Relaxed structures from a DFT study of As on N's site at the threading mixed (a+c) dislocation in GaN (P63mc)

They can include metastable forms and reference structures, such as a clean host or a free molecule. Learned potentials proposed many of the starting structures, and made any amorphous part.

The defect in the dipole's cell (AsGa336N335, charge +2), relaxed in r2SCAN:
672
Lattice="19.2073 -19.3712 2.4399 18.9034 19.3712 -3.2153 0 0 10.3674" pbc="T T T"
N 21.725 9.215 -1.757
N 16.992 11.989 -1.79
N 23.358 11.995 -1.769
N 20.2 11.981 -1.71
N 15.612 14.849 -1.622
N 18.802 14.765 -1.573
N 21.965 14.762 -1.591
Ga 28.045 7.454 -1.514
Ga 13.707 10.11 -1.519
Ga 15.31 7.265 -1.361
Ga 26.461 10.166 -1.368
N 20.672 17.541 -1.367
N 17.509 17.583 -1.326
Ga 24.918 7.43 -1.202
Ga 16.921 10.101 -1.226
Ga 23.316 10.159 -1.163
Ga 15.411 12.943 -1.201
Ga 24.96 12.918 -1.166
Ga 26.617 4.727 -1.141
Ga 18.559 7.342 -1.123
Ga 21.765 7.389 -1.077
Ga 20.139 10.127 -1.115
Ga 18.625 12.894 -1.056
Ga 23.503 4.658 -0.951
Ga 21.809 12.907 -1.049
Ga 20.332 4.613 -0.917
Ga 17.279 15.711 -0.871
Ga 20.429 15.678 -0.87
Ga 28.592 2.105 -0.809
Ga 22.279 1.877 -0.66
Ga 25.429 1.945 -0.73
Ga 32.226 1.266 -0.558
Ga 19.127 1.826 -0.64
Ga 19.146 18.467 -0.632
Ga 30.315 -0.485 -0.491
Ga 35.38 1 -0.549
Ga 27.26 -0.726 -0.418
N 32.571 4.776 -0.381
N 7.092 4.649 -0.268
Ga 29.143 -3.314 -0.062
Ga 12.851 0.54 -0.125
Ga 34.179 3.793 -0.09
N 10.365 4.58 -0.1
N 8.871 7.405 -0.06
Ga 9.893 0.845 0.043
Ga 3.595 0.927 0.09
Ga 6.751 0.918 0.062
N 10.541 10.222 0.101
N 12.128 7.323 0.235
Ga 16.773 -3.799 0.299
Ga 5.458 3.702 0.282
Ga 8.665 3.667 0.345
N 29.551 4.81 0.253
N 13.73 4.403 0.415
N 27.981 7.478 0.425
Ga 7.214 6.473 0.457
N 13.754 10.141 0.453
Ga 11.936 3.57 0.568
Ga 10.433 6.41 0.65
N 15.343 7.266 0.611
N 26.412 10.189 0.576
Ga 31.357 -6.358 0.743
N 12.2 -4.773 0.72
Ga 31.186 4.109 0.707
N 24.894 7.424 0.743
N 16.939 10.114 0.74
Ga 15.391 -6.588 0.82
N 26.591 4.7 0.8
N 18.575 7.327 0.84
N 20.131 10.135 0.842
N 23.289 10.171 0.787
N 15.434 12.97 0.767
N 24.909 12.952 0.782
N 10.646 -7.438 0.881
N 17.13 4.499 0.927
Ga 29.607 6.62 0.874
N 21.764 7.378 0.876
Ga 12.093 9.189 0.886
N 18.61 12.919 0.904
N 21.774 12.933 0.904
N 20.359 4.582 1.041
N 23.515 4.631 0.999
Ga 13.684 6.275 1.035
N 28.652 2.025 1.139
Ga 28.024 9.282 1.058
Ga 13.805 11.967 1.122
N 17.22 15.735 1.087
N 20.374 15.713 1.084
N 7.562 -7.386 1.243
Ga 13.84 -4.061 1.176
N 33.593 -1.565 1.174
N 25.473 1.897 1.227
Ga 15.316 9.134 1.228
Ga 12.278 -6.583 1.329
N 9.235 -4.665 1.273
N 16.004 1.64 1.343
N 19.156 1.782 1.318
N 22.314 1.841 1.296
Ga 26.505 6.544 1.306
Ga 24.891 9.254 1.347
N 19.083 18.502 1.321
N 30.314 -0.499 1.424
N 35.407 1.059 1.408
N 32.27 1.335 1.378
Ga 28.19 3.854 1.39
Ga 16.969 6.383 1.419
Ga 18.54 9.185 1.438
Ga 16.999 11.955 1.43
Ga 10.697 -9.238 1.496
N 6.183 -4.606 1.517
Ga 33.391 -3.415 1.538
N 27.31 -0.794 1.523
Ga 23.376 6.486 1.517
Ga 21.736 9.223 1.474
Ga 20.199 11.969 1.518
Ga 23.366 11.992 1.465
N 11.207 -1.983 1.565
N 21.05 -0.959 1.624
N 24.196 -0.908 1.569
Ga 15.597 3.509 1.582
Ga 20.2 6.447 1.556
Ga 21.952 14.747 1.642
Ga 15.616 14.78 1.591
N 8.075 -1.845 1.699
N 14.758 -1.362 1.694
N 17.884 -1.054 1.702
Ga 18.806 3.65 1.737
Ga 25.126 3.754 1.661
Ga 18.79 14.739 1.657
Ga 9.175 -6.502 1.784
N 29.273 -3.457 1.82
N 4.924 -1.827 1.794
N 12.832 0.572 1.803
Ga 21.99 3.704 1.753
N 34.149 3.871 1.842
Ga 10.837 -3.82 1.851
N 22.975 -3.703 1.884
N 26.135 -3.652 1.871
Ga 35.234 -0.795 1.883
Ga 27.132 1.085 1.941
Ga 17.493 17.549 1.902
Ga 20.649 17.521 1.863
N 19.841 -3.747 1.986
Ga 32.122 -0.561 1.963
N 3.619 0.949 2.044
N 6.775 0.946 2.016
N 9.908 0.888 1.994
Ga 23.945 0.968 2.001
Ga 30.387 1.545 2.035
N 23.083 -14.719 2.141
N 24.802 -6.458 2.113
Ga 7.787 -3.704 2.149
Ga 17.657 0.831 2.089
Ga 20.787 0.916 2.05
N 19.914 -14.717 2.215
N 24.835 -11.964 2.25
N 23.267 -9.226 2.239
N 21.609 -6.488 2.153
N 28.055 -6.392 2.248
N 16.753 -3.881 2.234
Ga 28.988 -1.605 2.2
Ga 14.652 0.577 2.244
Ga 33.88 2.024 2.178
N 5.482 3.726 2.239
N 21.635 -11.979 2.271
N 20.09 -9.249 2.345
N 26.49 -9.191 2.296
Ga 4.669 -3.686 2.289
Ga 22.672 -1.831 2.328
Ga 25.825 -1.764 2.279
N 8.697 3.705 2.307
N 16.792 -14.659 2.407
N 18.477 -11.97 2.436
N 18.463 -6.541 2.35
Ga 19.526 -1.882 2.409
Ga 12.882 -1.404 2.405
Ga 9.72 -0.999 2.395
N 7.236 6.491 2.416
Ga 16.377 -2.036 2.518
Ga 3.389 -0.914 2.536
Ga 6.547 -0.924 2.476
N 11.973 3.602 2.529
N 31.058 3.749 2.518
Ga 19.643 -18.439 2.587
N 16.933 -9.26 2.609
Ga 21.446 -4.624 2.645
Ga 24.589 -4.584 2.581
Ga 27.833 -4.475 2.572
N 10.468 6.431 2.616
Ga 11.572 1.701 2.723
Ga 8.4 1.821 2.742
Ga 5.236 1.857 2.739
Ga 21.493 -15.675 2.753
N 15.336 -11.94 2.751
Ga 23.219 -7.374 2.805
Ga 26.427 -7.32 2.843
N 15.334 -6.56 2.758
N 31.419 -6.265 2.803
Ga 18.364 -4.687 2.833
Ga 2.079 1.858 2.777
N 29.547 6.545 2.811
Ga 18.355 -15.663 2.873
Ga 23.228 -12.903 2.858
Ga 21.692 -10.153 2.926
Ga 24.87 -10.123 2.894
Ga 20.074 -7.413 2.927
Ga 32.673 4.682 2.873
N 12.128 9.188 2.861
Ga 20.068 -12.913 2.952
Ga 28.083 -10.109 3.024
N 13.787 -9.24 3.004
N 13.721 -3.771 2.993
Ga 7.109 4.615 2.954
N 13.741 6.291 3.013
N 27.975 9.247 2.998
Ga 18.548 -10.162 3.112
Ga 29.684 -7.259 3.108
Ga 10.367 4.527 3.112
N 13.836 11.956 3.091
Ga 16.943 -12.881 3.187
N 12.206 -11.894 3.194
Ga 16.959 -7.442 3.22
N 26.452 6.493 3.249
Ga 8.848 7.367 3.154
N 15.348 9.131 3.2
N 12.215 -6.524 3.268
Ga 15.306 -4.722 3.315
N 28.098 3.748 3.332
N 24.862 9.235 3.293
Ga 10.473 10.147 3.306
Ga 15.412 -10.143 3.442
N 10.64 -9.204 3.436
N 16.995 6.366 3.384
Ga 12.084 7.276 3.444
N 18.55 9.185 3.398
N 21.727 9.214 3.426
N 17.006 11.976 3.395
N 23.359 11.995 3.415
N 33.262 -3.526 3.458
N 15.538 3.519 3.521
Ga 29.691 4.759 3.496
N 20.19 6.425 3.512
N 23.343 6.453 3.466
N 20.204 11.979 3.474
Ga 13.833 -12.798 3.591
N 25.066 3.698 3.606
Ga 13.756 4.402 3.647
N 15.589 14.818 3.564
N 18.794 14.761 3.615
N 21.962 14.762 3.594
Ga 13.838 -7.444 3.662
N 9.112 -6.459 3.726
N 18.768 3.619 3.695
N 21.945 3.661 3.706
Ga 28.043 7.457 3.67
Ga 13.724 10.075 3.681
Ga 31.753 -4.619 3.792
N 10.739 -3.733 3.785
N 35.152 -0.81 3.834
Ga 15.315 7.253 3.827
Ga 26.46 10.167 3.816
N 20.665 17.539 3.817
Ga 12.269 -10.103 3.864
N 32.111 -0.602 3.901
N 27.074 1.024 3.901
N 17.496 17.565 3.856
Ga 12.351 -4.725 3.967
N 17.611 0.79 4.038
N 20.738 0.866 4.003
N 23.891 0.913 3.957
N 30.312 1.358 3.972
Ga 26.618 4.727 4.043
Ga 24.918 7.43 3.981
Ga 16.929 10.091 3.96
Ga 23.317 10.159 4.021
Ga 15.419 12.911 3.984
Ga 24.96 12.919 4.018
Ga 10.714 -7.413 4.126
N 7.716 -3.652 4.094
N 33.863 2.084 4.127
Ga 17.087 4.543 4.143
Ga 18.562 7.338 4.062
Ga 21.766 7.388 4.107
Ga 20.141 10.126 4.07
Ga 18.628 12.889 4.131
Ga 21.81 12.907 4.136
N 4.608 -3.644 4.239
N 25.781 -1.821 4.239
N 28.913 -1.658 4.17
N 14.613 0.55 4.176
Ga 23.504 4.658 4.233
N 22.625 -1.885 4.283
N 12.824 -1.323 4.339
Ga 20.333 4.612 4.267
Ga 17.255 15.696 4.313
Ga 20.422 15.676 4.314
N 19.477 -1.938 4.363
Ga 33.52 -1.705 4.408
N 6.483 -0.875 4.431
N 9.657 -0.943 4.354
Ga 28.602 2.107 4.376
N 19.663 -18.412 4.541
Ga 7.59 -7.383 4.485
Ga 9.267 -4.689 4.518
N 24.55 -4.631 4.539
N 16.375 -2.116 4.467
N 3.327 -0.873 4.488
Ga 19.128 1.824 4.544
Ga 22.28 1.877 4.523
Ga 25.431 1.945 4.454
N 21.393 -4.67 4.595
N 27.776 -4.556 4.563
Ga 35.376 0.993 4.636
Ga 32.228 1.255 4.621
Ga 15.98 1.713 4.567
Ga 19.133 18.46 4.553
N 21.509 -15.653 4.706
Ga 30.319 -0.493 4.685
N 11.507 1.792 4.68
N 2.022 1.895 4.729
N 5.187 1.898 4.692
N 8.358 1.873 4.697
N 18.359 -15.629 4.821
N 23.237 -12.886 4.812
N 23.2 -7.392 4.76
N 26.437 -7.341 4.81
N 18.285 -4.747 4.776
Ga 6.18 -4.62 4.754
Ga 11.154 -2.071 4.8
Ga 24.16 -0.865 4.798
Ga 27.262 -0.726 4.751
N 32.582 4.787 4.805
N 20.059 -12.897 4.9
N 21.677 -10.151 4.877
N 24.877 -10.12 4.852
N 20.029 -7.435 4.874
Ga 8.045 -1.879 4.927
Ga 14.727 -1.284 4.933
Ga 17.861 -0.993 4.925
Ga 21.02 -0.918 4.852
N 7.09 4.643 4.915
N 28.104 -10.118 4.989
Ga 4.899 -1.848 5.024
N 16.911 -12.861 5.127
N 18.512 -10.164 5.056
N 29.72 -7.309 5.078
Ga 22.936 -3.668 5.112
Ga 26.063 -3.609 5.076
Ga 29.025 -3.297 5.144
Ga 12.851 0.539 5.059
Ga 34.181 3.79 5.092
N 10.365 4.578 5.083
N 8.862 7.388 5.121
N 16.889 -7.476 5.162
Ga 19.821 -3.708 5.22
Ga 9.893 0.844 5.227
Ga 6.751 0.917 5.246
Ga 18.14 -17.48 5.305
Ga 24.771 -6.435 5.339
N 15.186 -4.816 5.251
Ga 3.595 0.927 5.274
N 10.506 10.177 5.279
Ga 23.12 -14.745 5.371
N 15.353 -10.165 5.382
Ga 21.6 -6.463 5.385
N 29.546 4.816 5.436
N 12.127 7.321 5.418
Ga 19.97 -14.744 5.452
N 13.76 -12.851 5.531
Ga 21.663 -11.987 5.505
Ga 24.839 -11.977 5.476
Ga 23.265 -9.217 5.468
Ga 26.463 -9.197 5.515
Ga 28.004 -6.389 5.459
Ga 16.773 -3.799 5.482
Ga 5.456 3.699 5.466
Ga 8.664 3.665 5.529
Ga 16.868 -14.699 5.65
Ga 20.112 -9.239 5.582
N 13.761 -7.482 5.602
Ga 18.48 -6.512 5.591
N 13.732 4.403 5.6
Ga 7.209 6.464 5.642
N 27.979 7.48 5.609
Ga 18.528 -11.984 5.675
N 31.608 -4.558 5.714
N 13.729 10.178 5.65
N 12.204 -10.137 5.803
Ga 11.936 3.569 5.752
Ga 10.431 6.406 5.834
N 15.337 7.276 5.798
N 26.411 10.19 5.76
Ga 16.979 -9.268 5.851
Ga 31.364 -6.604 5.916
N 12.199 -4.772 5.904
Ga 31.188 4.131 5.874
N 24.894 7.424 5.926
N 16.931 10.118 5.924
Ga 15.399 -11.973 5.992
Ga 15.391 -6.587 6.004
N 26.592 4.698 5.984
N 18.573 7.33 6.024
N 20.127 10.136 6.026
N 23.287 10.171 5.971
N 15.391 12.971 5.95
N 24.907 12.952 5.966
N 10.646 -7.436 6.065
N 17.128 4.503 6.112
Ga 29.605 6.625 6.059
N 21.763 7.379 6.06
Ga 12.084 9.186 6.072
N 18.593 12.918 6.089
N 21.768 12.933 6.088
Ga 13.844 -9.268 6.248
N 20.358 4.584 6.225
N 23.516 4.631 6.183
Ga 13.682 6.277 6.22
Ga 28.023 9.283 6.242
N 28.664 2.019 6.327
Ga 13.723 12.041 6.331
N 17.187 15.734 6.268
N 20.363 15.711 6.268
Ga 12.275 -11.928 6.437
N 7.562 -7.385 6.427
Ga 13.84 -4.06 6.36
N 33.512 -1.733 6.376
N 25.477 1.893 6.41
Ga 15.3 9.154 6.413
Ga 12.277 -6.582 6.513
N 9.234 -4.664 6.457
N 16.003 1.642 6.527
N 19.156 1.783 6.502
N 22.315 1.842 6.479
Ga 26.504 6.543 6.49
Ga 24.889 9.254 6.531
N 19.08 18.5 6.504
N 30.314 -0.559 6.593
N 35.386 1.014 6.589
N 32.274 1.293 6.562
Ga 28.191 3.852 6.573
Ga 16.965 6.39 6.603
Ga 18.533 9.189 6.622
Ga 16.972 11.961 6.613
Ga 23.362 11.993 6.649
Ga 10.697 -9.236 6.679
N 6.182 -4.605 6.701
Ga 33.258 -3.61 6.704
N 11.207 -1.982 6.749
N 27.307 -0.811 6.696
Ga 20.199 6.448 6.74
Ga 23.375 6.487 6.701
Ga 21.733 9.225 6.658
Ga 20.19 11.971 6.701
N 21.048 -0.957 6.807
N 24.193 -0.907 6.751
Ga 15.595 3.511 6.764
Ga 25.127 3.753 6.845
Ga 18.77 14.742 6.836
Ga 21.945 14.748 6.825
Ga 15.567 14.783 6.784
N 8.074 -1.845 6.883
N 14.757 -1.361 6.878
N 17.883 -1.053 6.885
Ga 18.805 3.652 6.92
Ga 21.99 3.705 6.937
Ga 9.174 -6.501 6.968
Ga 10.837 -3.82 7.035
N 26.109 -3.649 7.035
N 4.922 -1.827 6.978
Ga 35.192 -0.855 7.045
N 12.831 0.573 6.987
N 34.148 3.852 7.024
Ga 20.647 17.52 7.045
N 22.966 -3.7 7.065
N 29.194 -3.494 7.059
Ga 32.107 -0.597 7.149
Ga 27.136 1.085 7.124
Ga 17.487 17.55 7.083
N 19.838 -3.746 7.169
N 3.616 0.949 7.228
N 6.774 0.946 7.199
N 9.907 0.889 7.178
Ga 20.786 0.917 7.234
Ga 23.944 0.97 7.186
Ga 30.416 1.596 7.234
N 18.076 -17.45 7.257
N 23.082 -14.72 7.325
N 21.606 -6.487 7.337
N 24.792 -6.457 7.298
Ga 7.786 -3.703 7.333
Ga 17.657 0.832 7.272
N 19.914 -14.717 7.4
N 24.832 -11.968 7.433
N 23.263 -9.227 7.422
N 28.028 -6.399 7.424
N 16.752 -3.881 7.417
Ga 28.961 -1.541 7.437
Ga 14.651 0.578 7.428
Ga 33.879 2.003 7.361
N 5.482 3.727 7.424
N 21.634 -11.979 7.455
N 20.088 -9.249 7.529
N 26.481 -9.202 7.477
N 18.462 -6.54 7.534
Ga 30.704 -4.56 7.477
Ga 4.667 -3.686 7.473
Ga 22.667 -1.828 7.514
Ga 25.81 -1.759 7.471
N 8.697 3.706 7.491
N 16.794 -14.658 7.592
N 18.478 -11.97 7.619
Ga 19.524 -1.881 7.593
Ga 12.881 -1.403 7.588
Ga 9.719 -0.998 7.579
N 7.237 6.494 7.602
Ga 16.377 -2.036 7.702
Ga 3.384 -0.915 7.719
Ga 6.545 -0.924 7.66
N 11.972 3.604 7.712
N 31.056 3.731 7.68
Ga 19.644 -18.44 7.771
N 16.934 -9.258 7.793
N 31.249 -6.396 7.848
Ga 21.439 -4.624 7.831
Ga 24.564 -4.584 7.772
Ga 27.679 -4.517 7.822
N 10.468 6.434 7.8
Ga 21.492 -15.676 7.937
N 15.339 -11.936 7.934
N 15.334 -6.559 7.942
Ga 11.572 1.702 7.907
Ga 8.399 1.822 7.925
Ga 5.234 1.858 7.923
Ga 23.226 -12.905 8.043
Ga 23.211 -7.376 7.99
Ga 26.404 -7.339 8.03
Ga 18.362 -4.686 8.017
Ga 2.074 1.856 7.961
N 29.549 6.538 7.995
N 12.124 9.193 8.043
Ga 18.355 -15.664 8.058
Ga 20.067 -12.914 8.136
Ga 21.689 -10.154 8.111
Ga 24.862 -10.129 8.079
Ga 20.072 -7.413 8.111
Ga 7.11 4.617 8.139
Ga 32.673 4.666 8.055
Ga 28.064 -10.137 8.214
N 13.787 -9.24 8.188
N 13.72 -3.77 8.177
N 13.739 6.295 8.197
N 27.976 9.244 8.182
Ga 18.548 -10.162 8.296
Ga 29.62 -7.342 8.33
Ga 10.367 4.53 8.296
Ga 8.852 7.375 8.341
N 13.777 12.017 8.31
Ga 16.943 -12.881 8.37
N 12.208 -11.893 8.378
Ga 16.958 -7.441 8.404
N 26.451 6.493 8.433
N 15.336 9.151 8.381
N 12.215 -6.524 8.452
Ga 15.305 -4.721 8.499
N 28.096 3.748 8.513
N 24.861 9.235 8.476
Ga 10.488 10.176 8.501
Ga 15.413 -10.141 8.626
N 10.64 -9.204 8.62
N 16.991 6.373 8.566
Ga 12.084 7.283 8.628
N 18.544 9.191 8.582
N 15.537 3.521 8.704
Ga 29.694 4.752 8.683
N 20.188 6.427 8.695
N 23.342 6.454 8.65
Ga 13.837 -12.79 8.777
Ga 13.837 -7.444 8.846
N 33.136 -3.566 8.774
N 25.064 3.698 8.789
Ga 13.755 4.406 8.831
N 9.111 -6.459 8.91
N 18.766 3.621 8.878
N 21.943 3.662 8.89
Ga 12.268 -10.101 9.048
N 10.738 -3.733 8.969
N 35.16 -0.802 8.992
N 32.104 -0.584 9.081
N 23.888 0.914 9.141
N 27.065 1.023 9.079
Ga 12.35 -4.725 9.15
N 17.61 0.791 9.221
N 20.737 0.866 9.187
N 30.31 1.37 9.157
Ga 10.714 -7.413 9.31
N 7.714 -3.652 9.278
N 33.865 2.084 9.31
Ga 17.084 4.546 9.325
N 4.604 -3.644 9.423
N 25.778 -1.821 9.424
N 28.893 -1.624 9.355
N 14.613 0.551 9.36
N 19.477 -1.938 9.546
N 22.623 -1.884 9.466
N 12.823 -1.322 9.523
N 9.657 -0.943 9.538
Ga 33.533 -1.65 9.59
N 6.482 -0.875 9.614
N 19.657 -18.419 9.725
Ga 7.588 -7.382 9.669
Ga 9.265 -4.688 9.701
N 24.559 -4.622 9.727
N 16.375 -2.116 9.651
N 3.325 -0.874 9.672
N 21.395 -4.669 9.78
N 27.769 -4.537 9.759
Ga 15.98 1.714 9.751
N 21.506 -15.656 9.89
N 23.201 -7.39 9.944
Ga 6.177 -4.619 9.938
N 11.507 1.793 9.864
N 2.022 1.895 9.912
N 5.188 1.899 9.876
N 8.358 1.875 9.881
N 18.352 -15.643 10.006
N 23.237 -12.886 9.996
N 24.879 -10.117 10.037
N 26.441 -7.336 9.994
N 18.285 -4.747 9.961
Ga 11.154 -2.071 9.984
Ga 21.02 -0.918 10.037
Ga 24.16 -0.866 9.984
N 20.057 -12.901 10.084
N 21.677 -10.152 10.061
N 20.029 -7.435 10.058
As 31.668 -4.028 10.145
Ga 8.044 -1.879 10.11
Ga 14.727 -1.283 10.117
Ga 17.861 -0.993 10.109
N 18.511 -10.167 10.24
N 28.11 -10.109 10.18
Ga 4.897 -1.848 10.207
N 16.909 -12.868 10.311
N 16.889 -7.478 10.347
N 29.727 -7.285 10.305
Ga 22.941 -3.668 10.299
Ga 26.083 -3.604 10.289
N 15.187 -4.816 10.435
Ga 19.823 -3.708 10.404
Ga 18.127 -17.5 10.485
Ga 24.774 -6.431 10.523
Ga 19.966 -14.75 10.635
Ga 23.118 -14.746 10.555
N 15.352 -10.17 10.567
Ga 21.601 -6.463 10.569
N 13.758 -12.863 10.716
Ga 21.662 -11.989 10.689
Ga 24.84 -11.975 10.66
Ga 23.266 -9.216 10.653
Ga 26.467 -9.19 10.702
Ga 28.01 -6.367 10.653
Ga 16.865 -14.707 10.833
Ga 20.111 -9.241 10.766
N 13.761 -7.484 10.785
Ga 18.48 -6.513 10.775
Ga 18.526 -11.987 10.859
N 12.205 -10.141 10.986
Ga 16.978 -9.271 11.035
Ga 15.398 -11.979 11.177
Ga 13.844 -9.27 11.432
Ga 12.276 -11.932 11.622
N 18.077 -17.45 12.436
